Relaxed structures from a DFT study of an adlayer of chd on Ru(0001)

They can include metastable forms and reference structures, such as a clean host or a free molecule. Learned potentials proposed many of the starting structures, and made any amorphous part.

A slab (C24H32Ru100), relaxed in rev-vdW-DF2 with the first 50 atoms held:
156
Lattice="13.5531 0 0 -6.7765 11.7373 0 0 0 25" pbc="T T F"
Ru 0 1.565 6
Ru 2.711 1.565 6
Ru 5.421 1.565 6
Ru 8.132 1.565 6
Ru 10.842 1.565 6
Ru -1.355 3.912 6
Ru 1.355 3.912 6
Ru 4.066 3.912 6
Ru 6.777 3.912 6
Ru 9.487 3.912 6
Ru -2.711 6.26 6
Ru 0 6.26 6
Ru 2.711 6.26 6
Ru 5.421 6.26 6
Ru 8.132 6.26 6
Ru -4.066 8.607 6
Ru -1.355 8.607 6
Ru 1.355 8.607 6
Ru 4.066 8.607 6
Ru 6.776 8.607 6
Ru -5.421 10.955 6
Ru -2.711 10.955 6
Ru 0 10.955 6
Ru 2.711 10.955 6
Ru 5.421 10.955 6
Ru 1.355 0.782 8.138
Ru 4.066 0.782 8.138
Ru 6.777 0.782 8.138
Ru 9.487 0.782 8.138
Ru 12.198 0.782 8.138
Ru 0 3.13 8.138
Ru 2.711 3.13 8.138
Ru 5.421 3.13 8.138
Ru 8.132 3.13 8.138
Ru 10.843 3.13 8.138
Ru -1.355 5.477 8.138
Ru 1.355 5.477 8.138
Ru 4.066 5.477 8.138
Ru 6.777 5.477 8.138
Ru 9.487 5.477 8.138
Ru -2.711 7.825 8.138
Ru 0 7.825 8.138
Ru 2.711 7.825 8.138
Ru 5.421 7.825 8.138
Ru 8.132 7.825 8.138
Ru -4.066 10.172 8.138
Ru -1.355 10.172 8.138
Ru 1.355 10.172 8.138
Ru 4.066 10.172 8.138
Ru 6.777 10.172 8.138
Ru 1.347 3.915 10.238
Ru 6.788 3.912 10.24
Ru 0.018 1.554 10.27
Ru 2.704 1.559 10.285
Ru 5.436 1.562 10.283
Ru 8.138 1.571 10.252
Ru 10.844 1.571 10.285
Ru -1.361 3.905 10.256
Ru 4.07 3.916 10.27
Ru 9.492 3.924 10.266
Ru -2.706 6.252 10.281
Ru -0.011 6.255 10.284
Ru 2.714 6.254 10.272
Ru 5.414 6.272 10.264
Ru 8.128 6.266 10.279
Ru -4.069 8.62 10.279
Ru -1.345 8.608 10.279
Ru 1.353 8.617 10.29
Ru 4.073 8.619 10.258
Ru 6.768 8.618 10.294
Ru -5.418 10.947 10.258
Ru 2.696 10.948 10.292
Ru 5.413 10.947 10.26
Ru -2.712 10.956 10.273
Ru -0.003 10.966 10.261
Ru 4.095 0.834 12.302
Ru 9.497 0.808 12.32
Ru 12.191 0.789 12.315
Ru 0.045 3.129 12.299
Ru 2.7 3.116 12.307
Ru 5.41 3.125 12.315
Ru 8.135 3.138 12.305
Ru 10.855 3.142 12.335
Ru 1.343 5.465 12.308
Ru 0.033 7.78 12.316
Ru 2.7 7.811 12.323
Ru 8.135 7.835 12.305
Ru -2.686 7.855 12.325
Ru 4.074 10.146 12.324
Ru -4.028 10.192 12.336
Ru -1.355 10.157 12.344
Ru 4.019 5.438 12.385
Ru -1.331 5.45 12.439
Ru 6.747 5.49 12.352
Ru 5.427 7.816 12.411
Ru 1.347 10.139 12.45
Ru 1.417 0.801 12.455
Ru 6.783 0.846 12.486
Ru 9.47 5.542 12.457
Ru 6.756 10.176 12.481
H 12.011 1.008 14.215
H -2.598 8.168 14.211
H 9.684 0.933 14.255
C -0.029 10.534 14.336
C -2.399 4.504 14.378
C 5.058 4.899 14.404
C 6.194 5.806 14.422
H 2.793 7.335 14.442
C -4.939 11.366 14.36
C 6.414 0.208 14.518
H 11.313 3.416 14.536
C 9.791 4.993 14.527
C 3.703 5.348 14.55
C 9.556 6.407 14.546
C 5.817 7.253 14.506
H -0.863 9.809 14.483
C 7.582 10.339 14.507
H -3.891 11.043 14.526
C 1.51 1.014 14.616
C 7.464 1.179 14.591
H 5.257 3.821 14.569
C -1.281 5.393 14.608
C 1.313 10.07 14.623
C 6.205 10.721 14.58
H 2.974 4.564 14.793
H 6.688 7.853 14.812
H 5.407 0.456 14.868
H 2.35 1.657 14.902
H 9.024 4.292 14.873
H -0.345 4.902 14.901
H 8.569 6.721 14.895
H 1.391 9.021 14.928
H 7.9 9.368 14.896
C 12.617 0.405 14.977
C 8.857 0.735 15.014
H 7.171 2.168 14.957
H 7.05 5.45 15.019
C -2.875 7.344 14.96
H 5.525 9.96 14.963
C 3.412 6.712 15.148
C 0.248 1.27 15.409
H -0.026 2.339 15.355
C -1.591 6.643 15.405
H -0.74 7.345 15.357
H 3.214 10.674 15.443
C 4.677 7.482 15.504
C 2.165 11.009 15.451
H 4.433 8.55 15.614
H 11.871 0.357 15.793
H 9.201 1.394 15.835
H -3.254 7.992 15.774
H 2.758 6.599 16.034
H 0.466 1.054 16.476
H -1.706 6.352 16.47
H 5.03 7.136 16.499
H 1.819 10.942 16.505

A slab (C24H32Ru100), relaxed in rev-vdW-DF2 with the first 50 atoms held:
156
Lattice="13.5531 0 0 -6.7765 11.7373 0 0 0 25" pbc="T T F"
Ru 0 1.565 6
Ru 2.711 1.565 6
Ru 5.421 1.565 6
Ru 8.132 1.565 6
Ru 10.842 1.565 6
Ru -1.355 3.912 6
Ru 1.355 3.912 6
Ru 4.066 3.912 6
Ru 6.777 3.912 6
Ru 9.487 3.912 6
Ru -2.711 6.26 6
Ru 0 6.26 6
Ru 2.711 6.26 6
Ru 5.421 6.26 6
Ru 8.132 6.26 6
Ru -4.066 8.607 6
Ru -1.355 8.607 6
Ru 1.355 8.607 6
Ru 4.066 8.607 6
Ru 6.776 8.607 6
Ru -5.421 10.955 6
Ru -2.711 10.955 6
Ru 0 10.955 6
Ru 2.711 10.955 6
Ru 5.421 10.955 6
Ru 1.355 0.782 8.138
Ru 4.066 0.782 8.138
Ru 6.777 0.782 8.138
Ru 9.487 0.782 8.138
Ru 12.198 0.782 8.138
Ru 0 3.13 8.138
Ru 2.711 3.13 8.138
Ru 5.421 3.13 8.138
Ru 8.132 3.13 8.138
Ru 10.843 3.13 8.138
Ru -1.355 5.477 8.138
Ru 1.355 5.477 8.138
Ru 4.066 5.477 8.138
Ru 6.777 5.477 8.138
Ru 9.487 5.477 8.138
Ru -2.711 7.825 8.138
Ru 0 7.825 8.138
Ru 2.711 7.825 8.138
Ru 5.421 7.825 8.138
Ru 8.132 7.825 8.138
Ru -4.066 10.172 8.138
Ru -1.355 10.172 8.138
Ru 1.355 10.172 8.138
Ru 4.066 10.172 8.138
Ru 6.777 10.172 8.138
Ru 1.348 3.917 10.242
Ru 6.789 3.912 10.24
Ru 0.015 1.558 10.271
Ru 2.701 1.56 10.291
Ru 5.424 1.564 10.276
Ru 8.134 1.565 10.28
Ru 10.838 1.57 10.289
Ru -1.359 3.906 10.257
Ru 4.07 3.915 10.27
Ru 9.495 3.924 10.267
Ru -2.705 6.25 10.287
Ru -0.013 6.249 10.296
Ru 2.712 6.251 10.267
Ru 5.415 6.269 10.266
Ru 8.128 6.264 10.279
Ru -4.065 8.622 10.28
Ru -1.344 8.614 10.281
Ru 1.354 8.613 10.282
Ru 4.076 8.619 10.26
Ru 6.769 8.617 10.292
Ru -5.42 10.948 10.261
Ru -2.715 10.958 10.255
Ru 0.011 10.96 10.265
Ru 2.714 10.952 10.265
Ru 5.42 10.95 10.259
Ru 4.095 0.833 12.304
Ru 9.494 0.797 12.331
Ru 12.184 0.785 12.32
Ru 0.043 3.129 12.303
Ru 2.702 3.116 12.311
Ru 5.413 3.132 12.314
Ru 8.143 3.146 12.31
Ru 10.844 3.131 12.34
Ru 1.345 5.464 12.315
Ru 0.038 7.793 12.32
Ru 2.709 7.814 12.32
Ru 8.138 7.837 12.303
Ru -2.694 7.857 12.328
Ru 4.062 10.149 12.324
Ru -4.044 10.186 12.334
Ru 6.795 0.824 12.407
Ru -1.332 5.443 12.448
Ru 4.02 5.437 12.383
Ru 6.746 5.488 12.357
Ru 5.429 7.817 12.407
Ru 1.36 10.128 12.378
Ru -1.312 10.181 12.368
Ru 1.412 0.8 12.455
Ru 9.468 5.547 12.46
Ru 6.759 10.172 12.472
H 11.951 0.97 14.21
H -2.569 8.154 14.197
H 9.26 0.667 14.393
C -2.411 4.501 14.376
C 5.025 4.918 14.41
C 6.171 5.815 14.424
H 2.784 7.389 14.418
C -0.687 10.379 14.444
C -4.947 11.381 14.366
C 5.95 0.088 14.48
H 11.294 3.41 14.53
C 9.78 4.995 14.527
C 3.672 5.381 14.544
C 9.549 6.41 14.542
C 5.806 7.265 14.505
C 0.73 9.897 14.454
C -5.971 10.343 14.505
H -3.901 11.068 14.547
C 1.476 1.025 14.615
C 7.078 0.968 14.582
H 5.214 3.841 14.587
C -1.292 5.384 14.619
C 6.201 10.708 14.573
H 4.957 0.504 14.711
H 0.774 8.822 14.708
H 2.937 4.605 14.792
H 6.68 7.859 14.816
H 2.303 1.683 14.907
H 6.837 1.995 14.883
H 9.013 4.296 14.877
H -0.358 4.891 14.915
H 8.564 6.727 14.894
C -2.877 7.343 14.95
H 7.908 9.373 14.891
H 5.526 9.938 14.946
C 12.586 0.384 14.965
H 7.023 5.454 15.024
H -1.428 9.825 15.043
C 8.405 0.45 15.107
C 3.39 6.752 15.128
H -0.084 2.332 15.336
C 0.204 1.268 15.398
C -1.61 6.628 15.421
H -0.756 7.325 15.409
H 2.646 10.293 15.414
C 1.618 10.69 15.416
C 4.661 7.505 15.496
H 4.428 8.575 15.608
H -3.256 8.009 15.749
H 11.839 0.32 15.779
H 8.693 1.03 16.006
H 2.722 6.654 16.006
H 1.218 10.553 16.444
H 0.418 1.062 16.467
H -1.76 6.326 16.479
H 5.001 7.151 16.493

A slab (C24H32Ru100), relaxed in rev-vdW-DF2 with the first 50 atoms held:
156
Lattice="13.5531 0 0 -6.7765 11.7373 0 0 0 25" pbc="T T F"
Ru 0 1.565 6
Ru 2.711 1.565 6
Ru 5.421 1.565 6
Ru 8.132 1.565 6
Ru 10.842 1.565 6
Ru -1.355 3.912 6
Ru 1.355 3.912 6
Ru 4.066 3.912 6
Ru 6.777 3.912 6
Ru 9.487 3.912 6
Ru -2.711 6.26 6
Ru 0 6.26 6
Ru 2.711 6.26 6
Ru 5.421 6.26 6
Ru 8.132 6.26 6
Ru -4.066 8.607 6
Ru -1.355 8.607 6
Ru 1.355 8.607 6
Ru 4.066 8.607 6
Ru 6.776 8.607 6
Ru -5.421 10.955 6
Ru -2.711 10.955 6
Ru 0 10.955 6
Ru 2.711 10.955 6
Ru 5.421 10.955 6
Ru 1.355 0.782 8.138
Ru 4.066 0.782 8.138
Ru 6.777 0.782 8.138
Ru 9.487 0.782 8.138
Ru 12.198 0.782 8.138
Ru 0 3.13 8.138
Ru 2.711 3.13 8.138
Ru 5.421 3.13 8.138
Ru 8.132 3.13 8.138
Ru 10.843 3.13 8.138
Ru -1.355 5.477 8.138
Ru 1.355 5.477 8.138
Ru 4.066 5.477 8.138
Ru 6.777 5.477 8.138
Ru 9.487 5.477 8.138
Ru -2.711 7.825 8.138
Ru 0 7.825 8.138
Ru 2.711 7.825 8.138
Ru 5.421 7.825 8.138
Ru 8.132 7.825 8.138
Ru -4.066 10.172 8.138
Ru -1.355 10.172 8.138
Ru 1.355 10.172 8.138
Ru 4.066 10.172 8.138
Ru 6.777 10.172 8.138
Ru 1.354 3.919 10.248
Ru 6.787 3.913 10.25
Ru 5.418 10.949 10.249
Ru 0.018 1.556 10.27
Ru 2.704 1.561 10.29
Ru 5.421 1.57 10.26
Ru 8.132 1.558 10.277
Ru 10.832 1.564 10.275
Ru -1.354 3.906 10.258
Ru 4.07 3.938 10.279
Ru 9.499 3.92 10.259
Ru -2.711 6.242 10.29
Ru 2.71 6.247 10.253
Ru -0.007 6.254 10.308
Ru 5.416 6.256 10.273
Ru 8.134 6.264 10.284
Ru -4.074 8.614 10.268
Ru -1.345 8.6 10.278
Ru 1.337 8.608 10.286
Ru 4.071 8.61 10.257
Ru 6.768 8.616 10.287
Ru -5.417 10.948 10.257
Ru -2.708 10.953 10.261
Ru 0.015 10.963 10.272
Ru 2.713 10.951 10.275
Ru 4.102 0.832 12.31
Ru 9.515 0.813 12.318
Ru 12.178 0.785 12.313
Ru 0.052 3.128 12.3
Ru 2.719 3.114 12.31
Ru 5.424 3.122 12.299
Ru 8.135 3.132 12.31
Ru 10.847 3.116 12.338
Ru 1.365 5.455 12.329
Ru -2.713 7.842 12.319
Ru 0.021 7.8 12.335
Ru 2.709 7.81 12.305
Ru 8.136 7.835 12.302
Ru -4.057 10.176 12.323
Ru -1.361 10.179 12.338
Ru 4.087 10.173 12.317
Ru 6.801 0.834 12.416
Ru 6.791 5.433 12.354
Ru -1.325 5.453 12.441
Ru 5.413 7.825 12.396
Ru 1.381 10.152 12.447
Ru 1.417 0.797 12.45
Ru 4.045 5.432 12.542
Ru 9.455 5.543 12.477
Ru 6.761 10.172 12.462
H 2.279 10.596 13.941
H 11.972 1.008 14.213
C -2.463 4.42 14.342
C 5.562 5.985 14.31
H 2.451 7.773 14.288
H -2.676 8.012 14.252
C 5.626 0.115 14.381
H 6.585 5.512 14.4
C 0.144 9.726 14.389
C -1.147 10.4 14.449
C -4.964 11.334 14.356
H 11.263 3.327 14.481
C 9.722 4.881 14.523
C 5.446 7.422 14.549
C 7.544 10.318 14.497
H -3.928 10.996 14.542
H 4.666 0.63 14.577
C 6.843 0.86 14.586
C 1.492 0.988 14.608
C 4.459 5.096 14.599
C -1.358 5.318 14.616
C 3.143 5.676 14.578
C 9.457 6.289 14.586
C 6.171 10.721 14.554
H 0.123 8.664 14.675
H 8.969 4.149 14.833
H 2.318 4.999 14.834
C 1.389 10.448 14.788
H 2.335 1.625 14.902
H 6.705 1.898 14.913
H 4.643 4.054 14.881
H -0.423 4.825 14.908
H 8.463 6.57 14.949
H 6.388 7.873 14.888
H 7.845 9.34 14.887
H 5.477 9.97 14.924
C 12.592 0.403 14.962
C 2.972 7.109 15.047
C -2.983 7.229 15.022
H -1.97 9.904 14.973
H 8.895 0.697 15.247
C 7.95 0.127 15.318
H -0.032 2.326 15.347
C 0.23 1.255 15.4
C -1.725 6.5 15.492
C 4.281 7.765 15.468
H 4.134 8.854 15.549
H 1.992 9.829 15.472
H -0.883 7.202 15.576
H 11.845 0.348 15.778
H -3.367 7.886 15.826
H 2.244 7.133 15.883
H 7.689 0.057 16.395
H 0.443 1.034 16.466
H -1.919 6.117 16.516
H 4.535 7.407 16.488

A slab (C30H40Ru100), relaxed in rev-vdW-DF2 with the first 50 atoms held:
170
Lattice="13.5531 0 0 -6.7765 11.7373 0 0 0 25" pbc="T T F"
Ru 0 1.565 6
Ru 2.711 1.565 6
Ru 5.421 1.565 6
Ru 8.132 1.565 6
Ru 10.842 1.565 6
Ru -1.355 3.912 6
Ru 1.355 3.912 6
Ru 4.066 3.912 6
Ru 6.777 3.912 6
Ru 9.487 3.912 6
Ru -2.711 6.26 6
Ru 0 6.26 6
Ru 2.711 6.26 6
Ru 5.421 6.26 6
Ru 8.132 6.26 6
Ru -4.066 8.607 6
Ru -1.355 8.607 6
Ru 1.355 8.607 6
Ru 4.066 8.607 6
Ru 6.776 8.607 6
Ru -5.421 10.955 6
Ru -2.711 10.955 6
Ru 0 10.955 6
Ru 2.711 10.955 6
Ru 5.421 10.955 6
Ru 1.355 0.782 8.138
Ru 4.066 0.782 8.138
Ru 6.777 0.782 8.138
Ru 9.487 0.782 8.138
Ru 12.198 0.782 8.138
Ru 0 3.13 8.138
Ru 2.711 3.13 8.138
Ru 5.421 3.13 8.138
Ru 8.132 3.13 8.138
Ru 10.843 3.13 8.138
Ru -1.355 5.477 8.138
Ru 1.355 5.477 8.138
Ru 4.066 5.477 8.138
Ru 6.777 5.477 8.138
Ru 9.487 5.477 8.138
Ru -2.711 7.825 8.138
Ru 0 7.825 8.138
Ru 2.711 7.825 8.138
Ru 5.421 7.825 8.138
Ru 8.132 7.825 8.138
Ru -4.066 10.172 8.138
Ru -1.355 10.172 8.138
Ru 1.355 10.172 8.138
Ru 4.066 10.172 8.138
Ru 6.777 10.172 8.138
Ru 8.121 1.565 10.25
Ru 9.478 3.913 10.249
Ru 0.009 1.562 10.262
Ru 2.714 1.569 10.275
Ru 5.417 1.561 10.291
Ru 10.85 1.557 10.274
Ru -1.363 3.914 10.258
Ru 1.362 3.916 10.252
Ru 4.066 3.905 10.255
Ru 6.769 3.917 10.255
Ru -2.715 6.254 10.267
Ru 0.004 6.267 10.27
Ru 2.729 6.251 10.29
Ru 5.409 6.261 10.277
Ru 8.14 6.27 10.284
Ru -4.064 8.604 10.254
Ru -1.364 8.605 10.277
Ru 1.363 8.621 10.279
Ru 4.059 8.611 10.263
Ru 6.778 8.618 10.279
Ru -5.41 10.947 10.283
Ru -2.72 10.948 10.283
Ru -0.006 10.952 10.269
Ru 2.686 10.952 10.279
Ru 5.411 10.953 10.29
Ru 1.347 0.813 12.308
Ru 4.035 0.784 12.309
Ru 9.451 0.824 12.298
Ru -0.006 3.108 12.302
Ru 8.105 3.146 12.293
Ru 10.836 3.143 12.345
Ru 5.441 3.181 12.326
Ru 1.358 5.494 12.319
Ru 6.799 5.522 12.298
Ru -2.672 7.809 12.329
Ru 0.012 7.782 12.312
Ru 2.71 7.834 12.326
Ru 5.425 7.811 12.315
Ru 8.126 7.819 12.317
Ru -1.375 10.111 12.342
Ru 12.207 0.776 12.385
Ru -1.335 5.447 12.353
Ru 9.475 5.489 12.41
Ru 4.087 10.139 12.396
Ru 6.781 10.184 12.358
Ru 6.741 0.868 12.468
Ru 2.676 3.107 12.509
Ru 4.12 5.504 12.459
Ru -4.069 10.169 12.511
Ru 1.336 10.159 12.48
H 3.618 10.489 14.194
C 4.573 4.25 14.344
H 1.21 5.621 14.271
H -0.975 9.733 14.337
C -5.341 9.791 14.311
H 7.236 10.372 14.259
C -0.189 10.535 14.258
C 6.133 0.179 14.426
H 9.25 1.009 14.376
C 11.035 3.681 14.415
C -1.377 4.639 14.39
C 4.746 10.634 14.413
C 11.894 0.319 14.501
C 3.546 3.22 14.519
H 5.626 3.945 14.503
C 9.725 4.294 14.473
H -2.643 7.425 14.463
C 7.085 1.224 14.631
C 2.174 3.604 14.624
H -0.443 4.085 14.597
C 4.256 5.641 14.613
C 9.563 5.707 14.6
C -4.223 10.654 14.644
H 5.076 0.341 14.663
H 11.008 0.943 14.668
H 8.86 3.65 14.688
C 1.133 10.162 14.704
H -4.458 11.726 14.742
H 7.239 7.863 14.809
H 3.867 2.243 14.894
H 8.565 6.031 14.907
H 5.112 6.264 14.901
H 6.684 2.176 14.989
H 11.155 2.749 14.982
H 1.496 2.84 15.018
C 1.824 5.028 15.029
H 1.259 9.111 14.993
C -2.854 6.551 15.144
C 7.984 8.593 15.147
H 0.408 0.371 15.185
C 8.458 0.86 15.162
H -2.634 9.352 15.335
C -1.557 5.785 15.384
C 3.016 5.892 15.437
H -0.703 6.483 15.359
H 2.734 6.959 15.391
H 4.874 8.685 15.416
C 12.96 0.665 15.533
C 5.101 9.752 15.516
H -0.554 1.758 15.673
C -3.288 10.143 15.732
C 1.75 11.16 15.667
H 1.101 4.987 15.863
H 2.778 10.89 15.944
H 8.757 1.563 15.962
H -3.182 7.03 16.081
H -2.637 10.95 16.099
H -1.595 5.351 16.408
C 8.513 8.5 16.38
H 3.259 5.674 16.498
H 1.162 11.106 16.607
C 5.594 10.241 16.677
C -4.083 9.533 16.896
C 5.901 11.698 16.871
H 8.216 7.676 17.037
H 11.823 0.45 17.384
H -4.641 10.321 17.443
H 5.769 9.56 17.515
H -0.016 0.083 17.554
H -3.388 9.091 17.631

A slab (C30H40Ru100), relaxed in rev-vdW-DF2 with the first 50 atoms held:
170
Lattice="13.5531 0 0 -6.7765 11.7373 0 0 0 25" pbc="T T F"
Ru 0 1.565 6
Ru 2.711 1.565 6
Ru 5.421 1.565 6
Ru 8.132 1.565 6
Ru 10.842 1.565 6
Ru -1.355 3.912 6
Ru 1.355 3.912 6
Ru 4.066 3.912 6
Ru 6.777 3.912 6
Ru 9.487 3.912 6
Ru -2.711 6.26 6
Ru 0 6.26 6
Ru 2.711 6.26 6
Ru 5.421 6.26 6
Ru 8.132 6.26 6
Ru -4.066 8.607 6
Ru -1.355 8.607 6
Ru 1.355 8.607 6
Ru 4.066 8.607 6
Ru 6.776 8.607 6
Ru -5.421 10.955 6
Ru -2.711 10.955 6
Ru 0 10.955 6
Ru 2.711 10.955 6
Ru 5.421 10.955 6
Ru 1.355 0.782 8.138
Ru 4.066 0.782 8.138
Ru 6.777 0.782 8.138
Ru 9.487 0.782 8.138
Ru 12.198 0.782 8.138
Ru 0 3.13 8.138
Ru 2.711 3.13 8.138
Ru 5.421 3.13 8.138
Ru 8.132 3.13 8.138
Ru 10.843 3.13 8.138
Ru -1.355 5.477 8.138
Ru 1.355 5.477 8.138
Ru 4.066 5.477 8.138
Ru 6.777 5.477 8.138
Ru 9.487 5.477 8.138
Ru -2.711 7.825 8.138
Ru 0 7.825 8.138
Ru 2.711 7.825 8.138
Ru 5.421 7.825 8.138
Ru 8.132 7.825 8.138
Ru -4.066 10.172 8.138
Ru -1.355 10.172 8.138
Ru 1.355 10.172 8.138
Ru 4.066 10.172 8.138
Ru 6.777 10.172 8.138
Ru 2.714 1.564 10.245
Ru 0.005 10.971 10.241
Ru -0.002 1.547 10.256
Ru 5.43 1.585 10.287
Ru 8.134 1.559 10.265
Ru 10.845 1.556 10.265
Ru -1.357 3.907 10.27
Ru 1.366 3.906 10.278
Ru 4.06 3.915 10.267
Ru 6.773 3.91 10.286
Ru 9.495 3.929 10.281
Ru -2.704 6.26 10.252
Ru -0.002 6.261 10.275
Ru 2.717 6.261 10.275
Ru 5.419 6.259 10.261
Ru 8.121 6.282 10.277
Ru -4.068 8.594 10.278
Ru -1.327 8.599 10.277
Ru 1.366 8.614 10.276
Ru 4.08 8.61 10.281
Ru 6.777 8.61 10.263
Ru -2.705 10.946 10.268
Ru 2.711 10.945 10.28
Ru -5.414 10.961 10.257
Ru 5.414 10.962 10.281
Ru 1.371 0.77 12.302
Ru 4.057 0.764 12.313
Ru 6.811 0.794 12.315
Ru 9.488 0.793 12.32
Ru 0.03 3.134 12.295
Ru 8.132 3.113 12.313
Ru 10.812 3.108 12.341
Ru 1.331 5.442 12.311
Ru 4.063 5.49 12.322
Ru 6.804 5.473 12.315
Ru -2.688 7.851 12.308
Ru -4.006 10.181 12.295
Ru -1.365 10.173 12.309
Ru 4.071 10.198 12.312
Ru 6.836 10.219 12.319
Ru 9.511 5.434 12.366
Ru -1.347 5.458 12.41
Ru 0.019 7.807 12.407
Ru 2.746 7.778 12.356
Ru 12.216 0.773 12.497
Ru 2.672 3.104 12.478
Ru 5.459 3.145 12.462
Ru 5.385 7.807 12.501
Ru 8.179 7.865 12.472
Ru 1.373 10.226 12.496
H 4.094 0.426 14.197
H 9.513 6.004 14.21
C 7.212 9.022 14.22
C 11.35 1.643 14.319
H 11.143 2.756 14.27
C 1.615 8.421 14.285
H 7.473 10.119 14.26
H -1.482 10.217 14.323
C 4.456 4.034 14.359
C 10.219 5.115 14.4
H 6.936 5.604 14.4
H 2.511 7.737 14.384
C 12.745 1.341 14.544
C 3.064 3.625 14.53
H 4.649 5.107 14.498
C -1.945 5.557 14.542
C 5.812 8.656 14.454
C 1.847 9.827 14.542
H -0.145 2.224 14.564
C 2.75 2.229 14.558
C 5.52 3.101 14.639
H -1.884 6.652 14.641
C 0.322 7.838 14.568
C 0.698 10.686 14.585
C 5.486 7.285 14.668
C 8.266 8.142 14.672
H 0.373 6.777 14.824
H 5.113 9.442 14.765
H 9.29 1.081 14.891
H 1.755 1.978 14.926
H 2.353 4.364 14.912
H -4.333 8.624 14.917
H 2.836 10.174 14.855
H 0.887 11.719 14.892
C 3.828 1.235 14.961
H 6.473 3.535 14.957
H 4.49 7.099 15.084
C -0.63 10.126 15.066
C 10.345 0.998 15.182
H -0.857 3.823 15.237
H 8.664 3.785 15.216
C 6.574 6.345 15.175
H 6.128 11.045 15.25
C 5.121 1.886 15.444
C 9.646 4.23 15.414
H 5.938 1.151 15.456
C -0.542 8.667 15.497
C 13.062 0.321 15.629
C -1.141 4.819 15.605
H -1.556 8.249 15.594
H 3.412 0.575 15.747
C 7.799 7.104 15.67
H -0.196 5.339 15.824
H 0.568 0.389 15.932
H -1 10.742 15.907
H 6.171 5.708 15.982
H 8.597 6.406 15.955
C 10.689 0.466 16.371
H 4.973 2.211 16.496
H -0.089 8.63 16.51
C 10.259 4.028 16.6
H 7.514 7.642 16.599
C 12.121 0.478 16.834
C -1.952 4.632 16.898
H 9.917 0.069 17.037
H 12.328 1.424 17.374
H 9.772 3.419 17.366
H -2.086 5.608 17.408
H -1.392 3.999 17.608
H 5.53 11.403 17.556
